Relaxed point defects in K2Th2Se5 (Cmcm)

Each is one defect in a periodic cell, named by the atoms that it adds and removes. Nearby atoms may have rearranged, and its site needn't be the most stable one. Unless it was free, the lattice is the bulk crystal's, which may come from another functional.

Se in place of one Th atom (K12Se31Th11, charge -1, atomic moments summing to 0.6 μB), loosely relaxed in r2SCAN+rVV10:
54
Lattice="-6.4218 -7.6172 0 6.4218 -7.6172 0 0 0 17.8814" pbc="T T T"
K -0.003 -15.178 0.091
Se -4.138 -5.36 0.78
Se 4.127 -5.369 0.782
Se -0.009 -5.286 0.831
Th -2.208 -3.634 1.887
Th 2.195 -3.648 1.89
Se -2.068 -9.386 2.607
Se 2.072 -9.36 2.607
Se 0 -1.874 2.588
Se -0.001 -10.43 3.596
K 4.239 -7.453 4.287
K -4.242 -7.446 4.281
K -0.006 -7.187 4.529
Se -2.231 -4.867 4.485
Se 2.224 -4.873 4.49
Se -0.008 -12.627 4.552
Se -2.206 -9.251 6.331
Se 2.194 -9.254 6.33
Se -0.005 -1.705 6.261
Th -0.007 -10.963 6.965
Th -2.14 -3.491 6.955
Th 2.129 -3.49 6.954
Se -4.329 -5.156 8.048
Se 4.315 -5.155 8.05
Se -0.007 -5.224 8.059
K -0.005 -15.199 8.884
K -2.192 -7.572 8.953
K 2.18 -7.573 8.952
Se -4.304 -9.988 9.769
Se 4.295 -9.988 9.768
Se -0.005 -9.94 9.79
Th -2.152 -11.699 10.928
Th 2.143 -11.699 10.926
Th -0.005 -4.098 10.94
Se -0.005 -13.494 11.524
Se -2.146 -5.878 11.548
Se 2.134 -5.878 11.547
Se -2.261 -10.42 13.395
Se 2.251 -10.417 13.392
K -4.285 -7.851 13.446
K 4.276 -7.849 13.447
Se -0.005 -2.702 13.387
K -0.007 -8.047 13.587
Se -0.004 -13.571 15.248
Se -2.114 -5.878 15.186
Se 2.103 -5.872 15.182
Th -0.007 -4.114 15.874
Th -2.113 -11.77 15.983
Th 2.106 -11.768 15.98
Se -0.004 -9.929 16.61
Se -4.292 -10.007 17.041
Se 4.285 -10.001 17.034
K -2.047 -7.7 17.78
K 2.03 -7.699 17.773

Se in place of one Th atom (K12Se31Th11, charge -3, atomic moments summing to 0.6 μB), loosely relaxed in r2SCAN+rVV10:
54
Lattice="-6.4218 -7.6172 0 6.4218 -7.6172 0 0 0 17.8814" pbc="T T T"
K -0.002 -15.12 0.101
Se -4.141 -5.31 0.729
Se 4.136 -5.314 0.734
Se -0.004 -5.197 0.816
Th -2.267 -3.51 1.919
Th 2.259 -3.516 1.921
Se -2.183 -9.324 2.585
Se 2.18 -9.32 2.577
Se -0.001 -1.816 2.577
Se -0.029 -11.141 3.801
K -4.154 -7.5 4.202
K 4.152 -7.501 4.196
K -0.001 -7.413 4.186
Se -2.167 -4.882 4.489
Se 2.163 -4.883 4.492
Se 0.001 -13.167 5.047
Se 2.201 -9.245 6.345
Se -0.008 -1.704 6.264
Se -2.218 -9.24 6.351
Th -0.01 -11.005 6.854
Th -2.144 -3.482 6.925
Th 2.128 -3.481 6.927
Se -0.009 -5.189 8.1
Se -4.272 -5.131 8.114
Se 4.255 -5.13 8.115
K -0.009 -15.144 8.83
K -2.166 -7.556 8.949
K 2.151 -7.558 8.945
Se -4.312 -9.945 9.783
Se -0.006 -9.939 9.773
Se 4.301 -9.946 9.78
Th -2.153 -11.669 10.914
Th 2.142 -11.669 10.912
Th -0.006 -4.063 10.938
Se -0.006 -13.482 11.512
Se -2.144 -5.856 11.549
Se 2.131 -5.857 11.547
Se -2.256 -10.389 13.379
Se 2.248 -10.386 13.376
Se -0.004 -2.693 13.393
K -4.288 -7.839 13.467
K 4.281 -7.838 13.466
K -0.005 -8.019 13.604
Se -0.003 -13.533 15.229
Se -2.118 -5.86 15.179
Se 2.113 -5.854 15.174
Th -0.003 -4.105 15.92
Th -2.119 -11.732 15.999
Th 2.115 -11.73 15.995
Se -0.001 -9.869 16.542
Se -4.297 -9.951 16.971
Se 4.295 -9.949 16.965
K -2.039 -7.657 17.829
K 2.033 -7.657 17.822

K in place of one Se atom (K13Se29Th12, charge +1), loosely relaxed in r2SCAN+rVV10:
54
Lattice="-6.4218 -7.6172 0 6.4218 -7.6172 0 0 0 17.8814" pbc="T T T"
K -2.187 -7.552 0.05
K 2.187 -7.552 0.051
Se -4.294 -5.175 0.775
Se -0.002 -5.187 0.781
Se 4.294 -5.174 0.776
Th -2.143 -3.483 1.928
Th 2.142 -3.484 1.927
Th 0.001 -11.111 1.966
Se -2.142 -9.342 2.611
Se 2.143 -9.341 2.611
Se 0 -1.71 2.576
Se -0.001 -12.522 4.427
K -4.294 -7.384 4.439
K 0.001 -7.378 4.444
K 4.295 -7.385 4.439
Se -2.147 -4.907 4.385
Se 2.148 -4.907 4.386
Se -2.131 -9.43 6.255
Se 2.13 -9.43 6.252
Se 0 -1.802 6.274
Th 0.001 -11.195 6.925
Th -2.143 -3.586 6.889
Th 2.142 -3.587 6.89
Se -4.304 -5.307 8.02
Se -0.002 -5.328 8.031
Se 4.303 -5.307 8.02
K -2.295 -7.638 8.743
K 2.299 -7.637 8.735
K 0.001 -0.13 8.924
Se -4.234 -10.123 9.753
Se 4.238 -10.123 9.753
Th -2.12 -11.907 10.837
Th 2.118 -11.904 10.836
Th 0.001 -4.19 10.852
K -0.003 -8.554 11.302
Se -2.124 -6.017 11.502
Se 2.124 -6.025 11.497
Se 0.001 -13.656 11.554
Se -2.046 -10.375 13.263
Se 2.049 -10.376 13.263
Se 0.002 -2.788 13.318
K -4.273 -7.946 13.461
K 4.272 -7.947 13.457
K 0.002 -8.036 14.434
Se 0 -13.469 15.208
Se -2.157 -5.838 15.242
Se 2.157 -5.84 15.243
Th -2.13 -11.687 15.843
Th 2.129 -11.686 15.843
Th 0.002 -4.038 15.861
Se 4.264 -9.949 16.949
Se 0 -9.952 17.006
Se -4.261 -9.948 16.95
K 0 -15.195 17.844

K in place of one Se atom (K13Se29Th12, charge +3), loosely relaxed in r2SCAN+rVV10:
54
Lattice="-6.4218 -7.6172 0 6.4218 -7.6172 0 0 0 17.8814" pbc="T T T"
Se 2.029 -12.793 0.806
Se -2.024 -12.789 0.898
Se -0.009 -5.294 0.877
Th 0.028 -10.779 1.302
Th -2.163 -3.579 1.941
Th 2.103 -3.546 1.916
Se -2.083 -9.42 2.619
Se 2.07 -9.406 2.622
Se -0.024 -1.767 2.614
K -1.087 -12.034 4.471
K 4.108 -7.775 4.47
K -4.188 -7.619 4.47
K -0.037 -7.294 4.47
Se -2.354 -4.897 4.471
Se 2.247 -4.91 4.471
Se -2.084 -9.419 6.322
Se 2.069 -9.406 6.319
Se -0.025 -1.767 6.326
Th -2.163 -3.579 7
Th 2.102 -3.545 7.025
Th 0.028 -10.779 7.639
Se -2.025 -12.788 8.043
Se 2.028 -12.793 8.135
Se -0.009 -5.293 8.064
K -2.269 -7.567 8.946
K 2.281 -7.563 8.943
K -0.008 -0.033 9.002
Se -4.272 -10.05 9.788
Se 4.281 -10.058 9.787
Se 0.005 -9.756 10.201
Th 0.001 -4.148 10.94
Th -2.19 -11.747 11.045
Th 2.205 -11.743 11.058
Se 0.001 -13.469 11.585
Se -2.131 -5.932 11.596
Se 2.145 -5.924 11.591
Se -2.196 -10.276 13.411
Se 2.215 -10.244 13.411
K -4.332 -7.886 13.411
K 0.003 -7.876 13.411
K 4.354 -7.87 13.411
Se 0.004 -2.781 13.411
Se 0.001 -13.469 15.238
Se -2.131 -5.932 15.227
Se 2.145 -5.925 15.231
Th -2.19 -11.748 15.776
Th 2.205 -11.744 15.764
Th 0.001 -4.149 15.882
Se 0.005 -9.757 16.622
Se -4.272 -10.051 17.034
Se 4.281 -10.059 17.035
K -0.008 -0.034 17.821
K -2.268 -7.568 17.876
K 2.281 -7.564 17.879

K in place of one Se atom (K13Se29Th12, charge -1), relaxed in r2SCAN+rVV10:
54
Lattice="-6.4218 -7.6172 0 6.4218 -7.6172 0 0 0 17.8814" pbc="T T T"
K -2.187 -7.527 0.067
K 2.186 -7.528 0.066
Se -4.298 -5.159 0.803
Se -0.002 -5.176 0.801
Se 4.296 -5.159 0.803
Th -2.141 -3.448 1.933
Th 2.14 -3.45 1.933
Th -0.001 -11.079 1.989
Se -2.144 -9.296 2.64
Se 2.144 -9.295 2.64
Se 0 -1.662 2.607
Se -2.141 -4.862 4.4
Se 2.141 -4.864 4.4
Se -0.001 -12.484 4.456
K -4.291 -7.369 4.499
K -0.001 -7.361 4.523
K 4.292 -7.37 4.498
Se -2.123 -9.413 6.268
Se 2.122 -9.414 6.268
Se 0.001 -1.758 6.286
Th -2.132 -3.565 6.943
Th 2.133 -3.565 6.943
Th -0.001 -11.181 7
Se -0.001 -5.378 8.034
Se -4.285 -5.324 8.024
Se 4.284 -5.326 8.025
K -2.294 -7.632 8.762
K 2.295 -7.63 8.755
K 0.001 -0.128 8.959
Se -4.239 -10.098 9.757
Se 4.244 -10.097 9.758
Th -2.119 -11.906 10.818
Th 2.122 -11.903 10.82
Th 0.003 -4.215 10.834
K -0.001 -8.566 11.3
Se -2.131 -6.056 11.529
Se 2.132 -6.063 11.524
Se 0.002 -13.669 11.599
Se -2.044 -10.382 13.278
Se 2.05 -10.381 13.277
Se 0.002 -2.811 13.325
K 4.28 -7.926 13.448
K -4.276 -7.928 13.453
K 0.003 -8.003 14.417
Se 0.001 -13.469 15.229
Se -2.166 -5.845 15.259
Se 2.167 -5.845 15.259
Th -2.127 -11.667 15.869
Th 2.129 -11.667 15.869
Th 0.001 -4.033 15.884
Se -4.267 -9.91 16.974
Se 0.001 -9.906 17.033
Se 4.271 -9.909 16.974
K 0 -15.169 17.867

K in place of one Se atom (K13Se29Th12, charge +2, atomic moments summing to 0.5 μB), loosely relaxed in r2SCAN+rVV10:
54
Lattice="-6.4218 -7.6172 0 6.4218 -7.6172 0 0 0 17.8814" pbc="T T T"
K -2.228 -7.594 0.013
Se -4.328 -5.189 0.798
Se 0 -5.282 0.861
Se 4.361 -5.177 0.89
Th 0.056 -10.848 1.471
Th 2.105 -3.532 1.929
Th -2.142 -3.563 1.956
Se -2.115 -9.408 2.641
Se 2.136 -9.349 2.602
Se -0.012 -1.752 2.619
K -1.288 -12.123 4.471
K 4.149 -7.698 4.47
K -4.249 -7.452 4.47
K -0.041 -7.358 4.47
Se -2.231 -4.886 4.47
Se 2.084 -4.916 4.47
Se -2.115 -9.408 6.3
Se 2.136 -9.348 6.339
Se -0.011 -1.752 6.322
Th -2.142 -3.562 6.985
Th 2.105 -3.532 7.012
Th 0.056 -10.848 7.47
Se 0 -5.282 8.08
Se -4.328 -5.189 8.143
Se 4.361 -5.177 8.051
K -2.229 -7.594 8.927
K 2.257 -7.566 8.951
K 0 -0.011 8.965
Se -4.285 -10.037 9.788
Se 4.288 -10.044 9.788
Se 0.012 -9.829 10.085
Th -0.005 -4.136 10.941
Th -2.173 -11.742 10.992
Th 2.189 -11.746 11.018
Se -0.004 -13.485 11.58
Se -2.132 -5.931 11.578
Se 2.145 -5.907 11.585
Se -2.206 -10.323 13.412
Se 2.215 -10.292 13.411
K -4.313 -7.878 13.411
K -0.002 -7.916 13.411
K 4.318 -7.865 13.411
Se -0.003 -2.761 13.411
Se -0.004 -13.486 15.242
Se -2.132 -5.931 15.244
Se 2.145 -5.907 15.237
Th -2.172 -11.742 15.831
Th 2.19 -11.746 15.804
Th -0.005 -4.136 15.881
Se 0.012 -9.83 16.738
Se -4.286 -10.037 17.034
Se 4.288 -10.045 17.035
K 2.258 -7.566 17.871
K -0.001 -0.011 17.857

K in place of one Th atom (K13Se30Th11, charge -3), relaxed in r2SCAN+rVV10:
54
Lattice="-6.4218 -7.6172 0 6.4218 -7.6172 0 0 0 17.8814" pbc="T T T"
K -0.003 -15.133 0.137
Se -4.121 -5.271 0.735
Se 4.114 -5.275 0.737
Se -0.007 -5.174 0.804
Th 2.209 -3.454 1.952
Th -2.217 -3.448 1.95
K -0.003 -11.115 2.093
Se -2.404 -9.133 2.615
Se 2.396 -9.128 2.611
Se -0.003 -1.766 2.646
K -0.003 -7.452 4.184
K -4.293 -7.37 4.433
K 4.288 -7.373 4.438
Se -2.117 -4.89 4.475
Se 2.109 -4.893 4.478
Se -0.004 -12.731 4.82
Se -2.142 -9.357 6.343
Se 2.136 -9.358 6.342
Se -0.003 -1.768 6.328
Th -2.155 -3.54 6.924
Th 2.148 -3.54 6.925
Th -0.004 -11.172 6.98
Se -0.005 -5.242 8.108
Se -4.236 -5.245 8.169
Se 4.227 -5.246 8.169
K -0.002 -15.221 8.892
K -2.13 -7.639 8.952
K 2.121 -7.64 8.951
Se -4.291 -10.008 9.795
Se 4.288 -10.007 9.795
Se -0.002 -10.014 9.875
Th -0.003 -4.115 10.928
Th -2.161 -11.739 10.951
Th 2.156 -11.739 10.951
Se -0.003 -13.537 11.565
Se -2.124 -5.921 11.573
Se 2.118 -5.922 11.572
Se -2.232 -10.385 13.396
Se 2.227 -10.383 13.394
Se -0.002 -2.721 13.377
K -4.294 -7.872 13.52
K 4.291 -7.872 13.521
K -0.004 -8 13.594
Se -2.125 -5.86 15.182
Se 2.117 -5.857 15.177
Se -0.004 -13.53 15.269
Th -0.003 -4.095 15.92
Th -2.135 -11.723 15.986
Th 2.128 -11.723 15.983
Se -0.002 -9.892 16.675
Se -4.306 -9.935 16.948
Se 4.301 -9.934 16.945
K -2.072 -7.624 17.822
K 2.064 -7.623 17.816

K in place of one Th atom (K13Se30Th11, charge -2, atomic moments summing to 0.6 μB), loosely relaxed in r2SCAN+rVV10:
54
Lattice="-6.4218 -7.6172 0 6.4218 -7.6172 0 0 0 17.8814" pbc="T T T"
K -0.002 -15.127 0.119
Se -4.115 -5.272 0.738
Se 4.106 -5.276 0.74
Se -0.003 -5.185 0.81
Th -2.196 -3.477 1.93
Th 2.19 -3.481 1.934
K -0.006 -11.144 2.077
Se -0.002 -1.774 2.639
Se -2.386 -9.16 2.688
Se 2.375 -9.153 2.697
K -0.011 -7.415 4.225
K -4.322 -7.389 4.433
K 4.323 -7.379 4.436
Se -2.163 -4.898 4.458
Se 2.149 -4.901 4.463
Se 0.006 -12.698 4.826
Se -2.141 -9.355 6.281
Se 2.132 -9.354 6.27
Se -0.002 -1.772 6.32
Th -2.149 -3.545 6.929
Th 2.142 -3.544 6.933
Th -0.004 -11.129 7.027
Se -0.005 -5.25 8.084
Se -4.246 -5.227 8.154
Se 4.238 -5.23 8.154
K -0.002 -15.225 8.903
K -2.145 -7.637 8.933
K 2.137 -7.639 8.929
Se -4.288 -10.018 9.768
Se 4.285 -10.019 9.766
Se -0.002 -9.998 9.865
Th -0.002 -4.122 10.925
Th -2.159 -11.737 10.959
Th 2.155 -11.737 10.959
Se -0.003 -13.527 11.564
Se -2.126 -5.92 11.559
Se 2.121 -5.921 11.557
Se -2.236 -10.38 13.396
Se 2.23 -10.377 13.395
Se -0.002 -2.72 13.368
K -4.294 -7.863 13.52
K 4.29 -7.862 13.521
K -0.004 -7.988 13.588
Se -2.12 -5.857 15.2
Se 2.112 -5.853 15.198
Se -0.003 -13.517 15.266
Th -0.004 -4.089 15.902
Th -2.133 -11.719 15.976
Th 2.127 -11.718 15.974
Se -0.002 -9.899 16.71
Se -4.303 -9.937 16.982
Se 4.297 -9.934 16.979
K 2.063 -7.627 17.846
K -2.073 -7.627 17.85

Th in place of one Se atom (K12Se29Th13, charge +2, atomic moments summing to 1.1 μB), loosely relaxed in r2SCAN+rVV10:
54
Lattice="-6.4218 -7.6172 0 6.4218 -7.6172 0 0 0 17.8814" pbc="T T T"
K -0.111 -0.137 0.1
Se -0.033 -5.297 0.826
Se -4.323 -5.409 0.909
Se 4.241 -5.317 0.861
Th -0.033 -11.188 2.009
Th -2.167 -3.613 2.022
Th 2.099 -3.568 2.001
Se -2.171 -9.401 2.558
Se 2.129 -9.433 2.591
Se -0.054 -1.835 2.672
K -4.264 -7.333 4.35
K 0.052 -7.343 4.317
K 4.307 -7.35 4.372
Se 0.023 -12.512 4.478
Se -2.094 -4.898 4.523
Se 2.171 -4.89 4.48
Se -2.061 -9.223 6.182
Se 2.3 -9.239 6.258
Se 0.041 -1.562 6.343
Th 0.099 -10.955 6.837
Th 2.211 -3.352 6.845
Th -2.029 -3.413 6.929
Se -2.044 -12.604 8.012
Se -4.248 -5.171 7.985
Se 0.15 -5.103 8.082
K -2.024 -7.442 8.739
K 2.388 -7.43 8.86
K -0.059 -15.001 9
Se 0.26 -9.733 9.639
Se -4.331 -9.735 9.691
Se 4.41 -9.955 9.868
Th -2.08 -11.192 10.643
Th 2.227 -11.694 10.674
Th 0.149 -4.097 10.89
Se -2.033 -5.839 11.465
Se 2.609 -5.727 11.59
Th -0.859 -12.731 12.741
K 0.047 -7.844 13.247
K -4.183 -7.903 13.294
Se 1.596 -10.946 13.39
Se 0.056 -2.763 13.41
Se -2.143 -10.305 13.497
K 3.87 -8.563 13.915
Se -2.145 -5.992 15.175
Se 2.132 -5.962 15.222
Se -0.099 -13.863 15.258
Th -0.033 -4.202 15.887
Th 2.112 -12 16.04
Th -2.24 -11.759 16.022
Se 0.026 -10.176 17.008
Se -4.355 -10.061 17.022
Se 4.174 -10.14 16.954
K -2.113 -7.721 17.81
K 2.084 -7.696 17.878

Th in place of one Se atom (K12Se29Th13, charge +4, atomic moments summing to 1 μB), loosely relaxed in r2SCAN+rVV10:
54
Lattice="-6.4218 -7.6172 0 6.4218 -7.6172 0 0 0 17.8814" pbc="T T T"
K 2.305 -7.6 0.023
Se -4.283 -5.279 0.809
Se 0.007 -5.312 0.817
Th 0.156 -10.974 1.53
Se 4.404 -5.354 1.644
Th 2.016 -3.504 1.772
Th -2.136 -3.596 1.96
Se -2.128 -9.385 2.637
Se 2.15 -9.399 2.639
Se -0.016 -1.757 2.604
Th -1.91 -11.641 4.469
K 4.205 -7.748 4.471
K -4.348 -7.382 4.469
K -0.042 -7.393 4.47
Se -2.234 -4.922 4.471
Se 1.776 -4.71 4.47
Se -2.127 -9.386 6.303
Se 2.151 -9.399 6.303
Se -0.014 -1.758 6.338
Th -2.135 -3.595 6.982
Th 2.017 -3.505 7.169
Se 4.407 -5.357 7.289
Th 0.157 -10.975 7.411
Se -4.282 -5.279 8.132
Se 0.008 -5.312 8.124
K 2.307 -7.6 8.919
K -2.169 -7.621 8.977
K 6.391 -7.631 8.964
Se 4.316 -10.072 9.789
Se -4.23 -10.024 9.841
Se 0.003 -9.88 10.02
Th 2.214 -11.744 11.012
Th 0.003 -4.154 10.985
Th -2.125 -11.657 11.123
Se -0.024 -13.473 11.542
Se 2.23 -5.89 11.542
Se -2.118 -5.929 11.609
Se 2.163 -10.304 13.411
Se -2.147 -10.129 13.415
K 4.332 -7.911 13.411
K -4.357 -7.798 13.411
K 0.108 -7.807 13.411
Se 0.068 -2.739 13.411
Se -2.12 -5.928 15.212
Se -0.025 -13.474 15.28
Se 2.228 -5.89 15.281
Th -2.128 -11.66 15.707
Th 2.212 -11.745 15.81
Th 0.001 -4.154 15.837
Se 0.003 -9.88 16.802
Se 4.314 -10.073 17.034
Se -4.234 -10.023 16.982
K -2.17 -7.621 17.843
K 6.388 -7.631 17.859

Th in place of one Se atom (K12Se29Th13, charge +6), loosely relaxed in r2SCAN+rVV10:
54
Lattice="-6.4218 -7.6172 0 6.4218 -7.6172 0 0 0 17.8814" pbc="T T T"
K 2.154 -7.687 0.024
Se -4.265 -5.366 0.712
Se 4.24 -5.29 0.782
Th 0.028 -11.17 0.917
Se 0.036 -5.33 0.963
Th 2.132 -3.531 1.828
Th -2.179 -3.681 1.934
Se -1.946 -9.297 2.419
Se -0.031 -1.891 2.628
Se 1.692 -9.753 2.746
Th -0.687 -10.618 4.471
K 4.152 -7.836 4.462
K -4.267 -7.584 4.465
K 0.282 -6.718 4.469
Se -2.382 -4.954 4.468
Se 3.258 -4.595 4.467
Se 1.695 -9.75 6.19
Se -0.028 -1.889 6.302
Se -1.945 -9.292 6.519
Th -2.176 -3.678 7.001
Th 2.135 -3.527 7.106
Th 0.032 -11.17 8.019
Se 0.039 -5.325 7.972
Se -4.258 -5.363 8.226
Se 4.241 -5.287 8.151
K 2.154 -7.683 8.91
K -0.039 -0.117 9.002
K -2.135 -7.604 9.144
Se 4.249 -10.099 9.709
Se -4.249 -10.032 9.771
Se 0.024 -9.766 10.356
Th 0.003 -4.129 10.964
Th -2.259 -11.757 11.159
Th 2.279 -11.742 11.171
Se 0.003 -13.424 11.507
Se 2.095 -5.961 11.559
Se -2.071 -5.907 11.681
Se -2.269 -10.156 13.41
Se 2.303 -10.136 13.412
K 0.034 -7.875 13.406
K -4.389 -7.822 13.399
K 4.402 -7.81 13.396
Se 0.018 -2.752 13.409
Se -2.076 -5.912 15.135
Se -0.001 -13.432 15.295
Se 2.092 -5.966 15.255
Th 2.272 -11.749 15.649
Th -2.261 -11.765 15.658
Th -0.001 -4.134 15.852
Se 0.02 -9.771 16.462
Se -4.252 -10.039 17.045
Se 4.245 -10.105 17.107
K -2.144 -7.611 17.673
K -0.041 -0.121 17.803

Th in place of one Se atom (K12Se29Th13, charge -2), relaxed in r2SCAN+rVV10:
54
Lattice="-6.4218 -7.6172 0 6.4218 -7.6172 0 0 0 17.8814" pbc="T T T"
K -6.371 -7.64 0.013
K 2.185 -7.611 0.049
Se -4.239 -5.261 0.805
Se 0.05 -5.253 0.837
Se 4.33 -5.301 0.813
Th 0.015 -11.023 1.691
Th -2.101 -3.564 1.946
Th 2.246 -3.514 1.967
Se -2.058 -9.082 2.531
Se 0.033 -1.762 2.636
Se 2.171 -9.402 2.662
Th -1.873 -11.276 4.458
K 4.302 -7.711 4.475
K -0.005 -7.46 4.475
K -4.314 -7.349 4.47
Se 2.139 -5.203 4.458
Se -2.12 -4.904 4.463
Se 2.164 -9.409 6.276
Se 0.03 -1.775 6.3
Se -2.065 -9.094 6.401
Th -2.109 -3.574 6.984
Th 2.244 -3.531 6.959
Th 0.007 -11.039 7.234
Se -4.246 -5.274 8.123
Se 0.043 -5.268 8.09
Se 4.324 -5.315 8.123
K -6.376 -7.653 8.925
K 2.178 -7.623 8.893
K -2.13 -7.598 9.054
Se -4.233 -10.01 9.793
Se 4.311 -10.02 9.783
Se 0.017 -9.896 9.983
Th -2.116 -11.78 10.895
Th 2.168 -11.751 10.92
Th 0.045 -4.126 10.899
Se 0.043 -13.56 11.578
Se -2.101 -5.884 11.622
Se 2.151 -5.946 11.562
Se -2.174 -10.455 13.405
Se 2.217 -10.372 13.402
K -4.247 -7.909 13.419
K 0.011 -7.948 13.416
K 4.314 -7.872 13.418
Se 0.029 -2.758 13.402
Se 0.048 -13.55 15.239
Se -2.093 -5.871 15.192
Se 2.158 -5.937 15.259
Th -2.109 -11.769 15.92
Th 2.173 -11.74 15.893
Th 0.051 -4.112 15.913
Se 0.024 -9.881 16.825
Se -4.226 -9.991 17.015
Se 4.316 -10.007 17.028
K -2.116 -7.581 17.763

Th in place of one Se atom (K12Se29Th13, charge +3, atomic moments summing to 1.5 μB), loosely relaxed in r2SCAN+rVV10:
54
Lattice="-6.4218 -7.6172 0 6.4218 -7.6172 0 0 0 17.8814" pbc="T T T"
Se -4.266 -5.267 0.798
Se 0.007 -5.278 0.841
Se 4.321 -5.232 1.092
Th 0.119 -10.975 1.489
Th 2.046 -3.473 1.784
Th -2.141 -3.56 1.95
Se 2.117 -9.393 2.65
Se -2.106 -9.319 2.604
Se -0.013 -1.747 2.625
Th -1.677 -11.487 4.477
K 4.186 -7.708 4.479
K -0.028 -7.338 4.476
K -4.41 -7.248 4.472
Se -2.173 -4.877 4.469
Se 2.086 -4.848 4.464
Se 2.114 -9.401 6.293
Se -2.107 -9.32 6.343
Se -0.012 -1.754 6.317
Th -2.142 -3.566 6.991
Th 2.047 -3.483 7.153
Th 0.117 -10.981 7.456
Se 4.325 -5.244 7.825
Se -4.266 -5.273 8.144
Se 0.006 -5.286 8.099
K 2.252 -7.622 8.947
K -2.158 -7.613 8.996
K -0.021 -0.025 8.963
Se 4.3 -10.071 9.795
Se -4.259 -10.014 9.846
Se 0.007 -9.886 10.087
Th -2.144 -11.761 11.017
Th 2.208 -11.771 11.03
Th 0.001 -4.156 10.98
Se 0.005 -13.514 11.561
Se -2.111 -5.946 11.616
Se 2.166 -5.925 11.571
Se -2.19 -10.356 13.411
Se 2.216 -10.303 13.41
K -4.295 -7.902 13.414
K 0.018 -7.932 13.413
K 4.314 -7.867 13.413
Se 0.003 -2.741 13.408
Se -2.112 -5.942 15.206
Se 2.162 -5.923 15.25
Se 0.007 -13.512 15.258
Th -2.146 -11.764 15.811
Th 2.207 -11.768 15.792
Th 0 -4.151 15.841
Se 0.007 -9.884 16.737
Se 4.298 -10.066 17.026
Se -4.262 -10.005 16.972
K -2.157 -7.61 17.828
K 2.248 -7.618 17.876
K 6.399 -7.637 17.86

Th in place of one Se atom (K12Se29Th13, charge +1, atomic moments summing to 0.5 μB), loosely relaxed in r2SCAN+rVV10:
54
Lattice="-6.4218 -7.6172 0 6.4218 -7.6172 0 0 0 17.8814" pbc="T T T"
K 2.068 -7.712 0.002
K -0.093 -0.146 0.106
Se -0.048 -5.309 0.834
Se -4.321 -5.399 0.9
Se 4.238 -5.335 0.851
Th -0.043 -11.2 1.986
Th -2.177 -3.614 2.015
Th 2.102 -3.583 1.98
Se -2.177 -9.403 2.549
Se 2.113 -9.438 2.599
Se -0.048 -1.847 2.673
K 0.046 -7.332 4.331
K -4.266 -7.334 4.362
K 4.311 -7.35 4.384
Se 0.022 -12.508 4.466
Se -2.102 -4.882 4.53
Se 2.174 -4.877 4.479
Se -2.073 -9.225 6.179
Se 2.312 -9.229 6.264
Se 0.044 -1.572 6.352
Th 0.102 -10.948 6.84
Th 2.214 -3.362 6.879
Th -2.035 -3.416 6.964
Se -2.023 -12.63 7.987
Se -4.258 -5.163 7.99
Se 0.149 -5.129 8.076
K -2.049 -7.457 8.759
K 2.412 -7.437 8.904
K -0.049 -15.016 9.027
Se 0.248 -9.702 9.576
Se -4.318 -9.763 9.7
Se 4.407 -9.961 9.866
Th 2.155 -11.659 10.707
Th -2.016 -11.235 10.662
Th 0.159 -4.112 10.896
Se -2.061 -5.822 11.461
Se 2.577 -5.716 11.622
Th -0.78 -12.699 12.739
K 0.037 -7.827 13.206
K -4.174 -7.913 13.255
Se 1.663 -10.812 13.413
Se 0.052 -2.758 13.414
Se -2.141 -10.298 13.483
K 3.913 -8.478 13.912
Se -2.156 -5.989 15.17
Se -0.066 -13.92 15.274
Se 2.084 -5.983 15.251
Th -0.047 -4.195 15.883
Th 2.082 -11.986 15.991
Th -2.226 -11.798 15.961
Se 0 -10.18 17.01
Se 4.169 -10.138 16.972
Se 2.079 -2.468 17.013
K -2.134 -7.734 17.787

Th in place of one Se atom (K12Se29Th13, charge +5, atomic moments summing to 0.6 μB), relaxed in r2SCAN+rVV10:
54
Lattice="-6.4218 -7.6172 0 6.4218 -7.6172 0 0 0 17.8814" pbc="T T T"
K 2.331 -7.595 0.049
Se -4.325 -5.261 0.789
Se 0.015 -5.32 0.843
Th 0.095 -10.932 1.369
Se 4.464 -5.385 1.752
Th 2.02 -3.493 1.753
Th -2.163 -3.622 1.95
Se -2.111 -9.402 2.639
Se -0.031 -1.788 2.595
Se 2.054 -9.478 2.662
Th -1.821 -11.664 4.468
K 4.16 -7.828 4.471
K -4.311 -7.493 4.469
K -0.026 -7.338 4.469
Se -2.269 -4.934 4.472
Se 1.9 -4.639 4.469
Se 2.055 -9.477 6.281
Se -2.107 -9.402 6.3
Se -0.027 -1.788 6.346
Th -2.161 -3.621 6.991
Se 4.471 -5.386 7.182
Th 2.024 -3.494 7.186
Th 0.097 -10.93 7.575
Se 0.018 -5.319 8.098
Se -4.323 -5.258 8.153
K 2.335 -7.593 8.893
K -2.183 -7.601 8.973
K 6.392 -7.644 8.974
Se 4.314 -10.084 9.778
Se -4.213 -10.024 9.844
Se 0.014 -9.809 10.126
Th 2.235 -11.745 11.048
Th 0.004 -4.163 10.985
Th -2.138 -11.635 11.185
Se -0.031 -13.451 11.531
Se 2.237 -5.893 11.534
Se -2.11 -5.937 11.615
Se 2.174 -10.273 13.412
Se -2.171 -10.038 13.415
K 4.351 -7.916 13.41
K -4.394 -7.771 13.41
K 0.124 -7.789 13.411
Se 0.079 -2.754 13.411
Se -2.113 -5.937 15.206
Se -0.034 -13.452 15.29
Se 2.234 -5.894 15.29
Th -2.141 -11.638 15.643
Th 2.232 -11.746 15.776
Th 0.002 -4.163 15.837
Se 0.011 -9.811 16.698
Se 4.311 -10.086 17.045
Se -4.217 -10.023 16.978
K -2.184 -7.602 17.846
K 6.387 -7.645 17.847
